Relaxed structures: I4/mmm TiAl3(001) on F-43m CdS(100)

5 cells of TiAl3(001) on 4 of CdS(100), with [2-10] along [01-1]; the film is strained by −2.8% and −2.8% in the plane and +1.0% along its normal. The learned potential PET-MAD placed the film on the substrate, for up to three pairs of terminations. DFT then relaxed up to 6 Å on each side of the interface, with the rest of the substrate held and the rest of the film rigid, and the same atoms of each slab alone.

The strained slab of I4/mmm TiAl3(001) alone (45 Al and 15 Ti atoms), relaxed in r2SCAN+rVV10:
60
Lattice="0 8.2902 0 -8.2902 0 0 0 0 24" pbc="T T F"
Al -4.465 1.396 6.525
Al -1.149 3.054 6.525
Al -6.123 4.713 6.525
Al -2.807 6.37 6.525
Al -7.781 8.029 6.525
Ti -1.978 0.567 6.681
Ti -6.952 2.225 6.681
Ti -3.636 3.884 6.681
Ti -0.32 5.542 6.681
Ti -5.294 7.199 6.681
Al -6.123 0.567 8.788
Al -0.32 1.396 8.788
Al -2.807 2.225 8.788
Al -5.294 3.054 8.788
Al -7.781 3.883 8.788
Al -1.978 4.712 8.788
Al -4.465 5.541 8.788
Al -6.952 6.37 8.788
Al -1.149 7.199 8.788
Al -3.636 8.028 8.788
Al -1.978 0.567 10.933
Al -6.952 2.225 10.933
Al -3.636 3.883 10.933
Al -0.32 5.541 10.933
Al -5.294 7.199 10.933
Ti -4.465 1.396 10.976
Ti -1.149 3.054 10.976
Ti -6.123 4.712 10.976
Ti -2.807 6.37 10.976
Ti -7.781 8.028 10.976
Al -6.123 0.567 13.117
Al -0.32 1.396 13.118
Al -2.807 2.225 13.117
Al -5.294 3.054 13.118
Al -7.781 3.883 13.117
Al -1.978 4.712 13.118
Al -4.465 5.541 13.117
Al -6.952 6.37 13.118
Al -1.149 7.199 13.117
Al -3.636 8.028 13.118
Al -4.465 1.398 15.24
Al -1.149 3.056 15.24
Al -6.123 4.714 15.24
Al -2.808 6.372 15.24
Al -7.782 8.03 15.24
Ti -1.977 0.568 15.286
Ti -6.951 2.226 15.286
Ti -3.635 3.884 15.286
Ti -0.319 5.542 15.286
Ti -5.293 7.2 15.286
Al -6.126 0.571 17.378
Al -0.322 1.399 17.375
Al -2.81 2.229 17.378
Al -5.296 3.057 17.375
Al -7.784 3.888 17.378
Al -1.98 4.716 17.375
Al -4.468 5.545 17.378
Al -6.954 6.373 17.375
Al -1.152 7.204 17.378
Al -3.638 8.031 17.375

The interface (45 Al, 32 Cd, 32 S and 15 Ti atoms), relaxed in r2SCAN+rVV10:
124
Lattice="0 8.2902 0 -8.2902 0 0 0 0 48" pbc="T T F"
Cd -4.143 4.137 7.198
Cd -8.288 8.282 7.198
S -6.468 4.144 7.402
S -1.817 4.143 7.399
S -5.963 8.288 7.399
S -2.323 8.289 7.402
Cd -6.217 2.069 8.889
Cd -2.072 2.071 8.892
Cd -6.217 6.216 8.892
Cd -2.072 6.214 8.889
S -4.145 2.085 10.374
S 0.001 2.061 10.375
S -4.144 6.206 10.375
S 0 6.23 10.374
Cd -4.145 0 11.824
Cd 0 0 11.824
Cd -4.145 4.145 11.824
Cd 0 4.145 11.824
S -6.218 0 13.29
S -2.072 0 13.29
S -6.218 4.145 13.29
S -2.072 4.145 13.29
Cd -6.218 2.072 14.755
Cd -2.072 2.072 14.755
Cd -6.218 6.218 14.755
Cd -2.072 6.218 14.755
S -4.145 2.072 16.221
S 0 2.072 16.221
S -4.145 6.218 16.221
S 0 6.218 16.221
Cd -4.145 0 17.686
Cd 0 0 17.686
Cd -4.145 4.145 17.686
Cd 0 4.145 17.686
S -6.218 0 19.152
S -2.072 0 19.152
S -6.218 4.145 19.152
S -2.072 4.145 19.152
Cd -6.218 2.072 20.617
Cd -2.072 2.072 20.617
Cd -6.218 6.218 20.617
Cd -2.072 6.218 20.617
S -4.145 2.072 22.083
S 0 2.072 22.083
S -4.145 6.218 22.083
S 0 6.218 22.083
Cd -4.145 0 23.548
Cd 0 0 23.548
Cd -4.145 4.145 23.548
Cd 0 4.145 23.548
S -6.188 0.222 25.048
S -2.081 4.09 24.965
S -2.088 8.217 25.028
S -6.147 4.101 25.061
Cd -7.119 6.341 25.85
Cd -1.85 1.999 26.35
Cd -1.762 6.174 26.552
Cd -5.328 0.923 27.474
Cd -5.484 3.779 27.622
Cd -8.136 4.803 27.931
S -3.951 6.272 28.087
S -0.148 2.032 28.357
S -2.897 3.176 28.448
S -6.938 7.306 28.526
Ti -4.459 2.184 30.012
Ti -2.903 7.134 29.983
Ti -7.872 0.512 30.125
Al -6.934 3.024 30.139
Ti -1.178 3.721 30.128
Ti -6.157 5.535 30.06
Al -2.046 1.269 30.157
Al -3.648 4.676 30.216
Al -0.424 6.271 30.238
Al -5.338 8.036 30.237
Al -3.676 0.516 32.3
Al -6.157 1.353 32.272
Al -0.367 2.151 32.27
Al -2.839 2.98 32.269
Al -5.327 3.838 32.272
Al -7.818 4.64 32.27
Al -2.022 5.452 32.295
Al -4.516 6.319 32.258
Al -7.003 7.139 32.283
Al -1.202 7.957 32.298
Al -7.819 0.509 34.419
Ti -2.019 1.328 34.405
Al -4.504 2.171 34.426
Ti -6.987 2.99 34.405
Al -1.186 3.815 34.422
Ti -3.677 4.655 34.398
Al -6.166 5.482 34.419
Ti -0.367 6.31 34.405
Al -2.851 7.138 34.428
Ti -5.333 7.974 34.403
Al -3.678 0.506 36.556
Al -6.164 1.335 36.557
Al -0.362 2.164 36.556
Al -2.848 2.993 36.557
Al -5.336 3.822 36.556
Al -7.822 4.651 36.557
Al -2.02 5.48 36.556
Al -4.506 6.309 36.557
Al -6.994 7.138 36.556
Al -1.19 7.967 36.557
Ti -7.821 0.507 38.725
Al -2.02 1.337 38.68
Ti -4.505 2.166 38.725
Al -6.994 2.995 38.68
Ti -1.189 3.824 38.725
Al -3.678 4.653 38.68
Ti -6.163 5.481 38.725
Al -0.362 6.311 38.68
Ti -2.847 7.14 38.725
Al -5.336 7.969 38.68
Al -3.68 0.511 40.818
Al -6.167 1.339 40.815
Al -0.364 2.169 40.818
Al -2.851 2.997 40.815
Al -5.338 3.827 40.818
Al -7.825 4.655 40.815
Al -2.022 5.485 40.818
Al -4.509 6.313 40.815
Al -6.996 7.143 40.818
Al -1.193 7.971 40.815

The interface (45 Al, 32 Cd, 32 S and 15 Ti atoms), relaxed in r2SCAN+rVV10:
124
Lattice="0 8.2902 0 -8.2902 0 0 0 0 50.4" pbc="T T F"
S -6.318 4.136 7.48
S -2.173 8.281 7.48
Cd -2.044 1.603 9.226
Cd -6.193 2.537 9.238
Cd -6.189 5.748 9.226
Cd -2.048 6.682 9.238
S -8.282 2.068 10.641
S -4.129 2.076 10.638
S -8.274 6.221 10.638
S -4.137 6.213 10.641
Cd -4.167 0.001 12.109
Cd -4.126 4.144 12.115
Cd -0.021 4.146 12.109
Cd -8.271 8.289 12.115
S -6.218 0 13.568
S -2.072 0 13.568
S -6.218 4.145 13.568
S -2.072 4.145 13.568
Cd -6.218 2.072 15.033
Cd -2.072 2.072 15.033
Cd -6.218 6.218 15.033
Cd -2.072 6.218 15.033
S -4.145 2.072 16.499
S 0 2.072 16.499
S -4.145 6.218 16.499
S 0 6.218 16.499
Cd -4.145 0 17.964
Cd 0 0 17.964
Cd -4.145 4.145 17.964
Cd 0 4.145 17.964
S -6.218 0 19.43
S -2.072 0 19.43
S -6.218 4.145 19.43
S -2.072 4.145 19.43
Cd -6.218 2.072 20.895
Cd -2.072 2.072 20.895
Cd -6.218 6.218 20.895
Cd -2.072 6.218 20.895
S -4.145 2.072 22.361
S 0 2.072 22.361
S -4.145 6.218 22.361
S 0 6.218 22.361
Cd -4.145 0 23.826
Cd 0 0 23.826
Cd -4.145 4.145 23.826
Cd 0 4.145 23.826
S -6.218 0 25.292
S -2.072 0 25.292
S -6.218 4.145 25.292
S -2.072 4.145 25.292
Cd -6.134 2.049 26.701
Cd -2.145 2.096 26.702
Cd -2.161 6.179 26.795
Cd -6.114 6.255 26.793
S -8.284 2.087 28.015
S -8.282 6.225 28.099
S -4.141 2.087 28.277
S -4.137 6.231 28.449
Cd -0.634 0.108 29.438
Cd -7.637 4.06 29.447
Cd -3.539 0.159 29.872
Cd -4.723 4.026 29.874
S -1.663 5.381 30.79
S -6.605 7.122 30.787
Al -1.597 1.2 31.958
Al -6.668 3.014 31.964
Al -4.13 2.109 32.14
Al -7.452 0.511 32.301
Al -0.815 3.703 32.302
Al -3.311 4.552 32.309
Al -5.763 5.437 32.319
Al -2.505 7.07 32.318
Al -4.956 7.955 32.307
Al -8.279 6.252 32.36
Ti -5.791 1.328 34.214
Ti -2.475 2.89 34.217
Ti -7.424 4.587 34.232
Ti -0.843 7.921 34.232
Ti -4.134 6.254 34.27
Al -3.321 0.454 34.393
Al -8.278 2.108 34.397
Al -4.945 3.764 34.393
Al -1.647 5.395 34.399
Al -6.62 7.114 34.398
Al -7.45 0.458 36.444
Al -1.653 1.278 36.44
Al -4.133 2.109 36.437
Al -6.613 2.94 36.44
Al -0.817 3.76 36.444
Al -5.792 5.43 36.449
Al -8.278 6.255 36.437
Al -2.475 7.078 36.449
Al -3.302 4.596 36.451
Al -4.965 7.913 36.451
Ti -3.304 0.451 38.575
Al -5.793 1.28 38.631
Ti -8.278 2.109 38.575
Al -2.476 2.938 38.631
Ti -4.962 3.767 38.575
Al -7.45 4.596 38.631
Ti -1.646 5.425 38.575
Al -4.134 6.254 38.631
Ti -6.62 7.083 38.575
Al -0.818 7.912 38.631
Al -7.449 0.453 40.784
Al -1.647 1.282 40.784
Al -4.133 2.111 40.784
Al -6.621 2.94 40.784
Al -0.817 3.769 40.784
Al -3.305 4.598 40.784
Al -5.791 5.427 40.784
Al -8.279 6.256 40.784
Al -2.475 7.085 40.784
Al -4.963 7.914 40.784
Ti -5.792 1.28 42.875
Ti -2.475 2.938 42.875
Ti -7.449 4.596 42.875
Ti -4.133 6.255 42.875
Ti -0.817 7.913 42.875
Al -3.305 0.452 42.952
Al -8.279 2.11 42.952
Al -4.963 3.768 42.952
Al -1.647 5.426 42.952
Al -6.621 7.084 42.952

The strained slab of I4/mmm TiAl3(001) alone (45 Al and 15 Ti atoms), relaxed in r2SCAN+rVV10:
60
Lattice="0 8.2902 0 -8.2902 0 0 0 0 24" pbc="T T F"
Al -7.444 0.458 6.642
Al -1.641 1.287 6.642
Al -4.128 2.116 6.642
Al -6.615 2.945 6.642
Al -0.812 3.774 6.642
Al -3.299 4.603 6.642
Al -5.786 5.432 6.642
Al -8.273 6.261 6.642
Al -2.47 7.09 6.642
Al -4.957 7.919 6.642
Ti -5.786 1.287 8.685
Ti -2.47 2.945 8.685
Ti -7.444 4.603 8.685
Ti -4.128 6.261 8.685
Ti -0.812 7.919 8.685
Al -3.299 0.458 8.766
Al -8.273 2.116 8.766
Al -4.957 3.774 8.766
Al -1.641 5.432 8.766
Al -6.615 7.09 8.766
Al -7.444 0.457 10.864
Al -1.641 1.287 10.864
Al -4.128 2.115 10.864
Al -6.615 2.945 10.864
Al -0.812 3.773 10.864
Al -3.299 4.603 10.864
Al -5.786 5.431 10.864
Al -8.273 6.261 10.864
Al -2.47 7.09 10.864
Al -4.957 7.919 10.864
Ti -3.298 0.458 13.001
Ti -8.273 2.115 13.001
Ti -4.956 3.774 13.001
Ti -1.64 5.432 13.001
Ti -6.614 7.09 13.001
Al -5.787 1.286 13.057
Al -2.471 2.944 13.057
Al -7.445 4.602 13.057
Al -4.129 6.26 13.057
Al -0.813 7.918 13.057
Al -7.444 0.459 15.21
Al -1.642 1.288 15.21
Al -4.128 2.117 15.21
Al -6.616 2.946 15.21
Al -0.811 3.775 15.21
Al -3.3 4.604 15.21
Al -5.785 5.433 15.21
Al -8.274 6.262 15.21
Al -2.469 7.091 15.21
Al -4.958 7.92 15.21
Ti -5.786 1.287 17.3
Ti -2.47 2.945 17.3
Ti -7.444 4.603 17.3
Ti -4.128 6.261 17.3
Ti -0.812 7.919 17.3
Al -3.3 0.458 17.378
Al -8.274 2.116 17.378
Al -4.958 3.775 17.378
Al -1.642 5.433 17.378
Al -6.616 7.09 17.378
